Relaxed structures: Fd-3m Si(100) on I41/a BaMoO4(001)

2 cells of Si(100) on 1 of BaMoO4(001), with [010] along [100]; the film is strained by +2.9% and +2.9% in the plane and −2.5% along its normal. The learned potential PET-MAD placed the film on the substrate, for up to three pairs of terminations. DFT then relaxed up to 6 Å on each side of the interface, with the rest of the substrate held and the rest of the film rigid, and the same atoms of each slab alone.

The strained slab of Fd-3m Si(100) alone (H4Si34), relaxed in r2SCAN+rVV10:
38
Lattice="5.5882 0 0 0 5.5882 0 0 0 35.84" pbc="T T F"
Si 3.49 0.347 6.84
Si 1.898 1.939 6.803
Si 5.498 1.139 7.779
Si 2.698 3.928 7.779
Si 4.161 2.598 9.152
Si 1.239 5.264 9.152
Si 2.701 1.136 10.432
Si 5.495 3.929 10.557
Si 1.302 2.531 11.828
Si 4.097 5.325 11.828
Si 5.494 1.134 13.152
Si 2.7 3.928 13.152
Si 4.097 2.531 14.476
Si 1.302 5.325 14.476
Si 2.7 1.134 15.801
Si 5.494 3.928 15.801
Si 1.302 2.531 17.125
Si 4.097 5.325 17.125
Si 5.494 1.134 18.449
Si 2.7 3.928 18.449
Si 4.097 2.531 19.773
Si 1.302 5.325 19.773
Si 2.7 1.134 21.097
Si 5.494 3.928 21.097
Si 1.302 2.531 22.421
Si 4.097 5.325 22.421
Si 5.497 1.131 23.744
Si 2.703 3.925 23.744
Si 4.115 2.54 25.069
Si 1.321 5.334 25.069
Si 2.723 1.141 26.395
Si 5.517 3.935 26.395
Si 1.109 2.32 27.658
Si 3.903 5.114 27.658
H 0.073 1.291 27.925
H 2.867 4.085 27.925
H 1.546 2.756 29.008
H 4.34 5.55 29.008
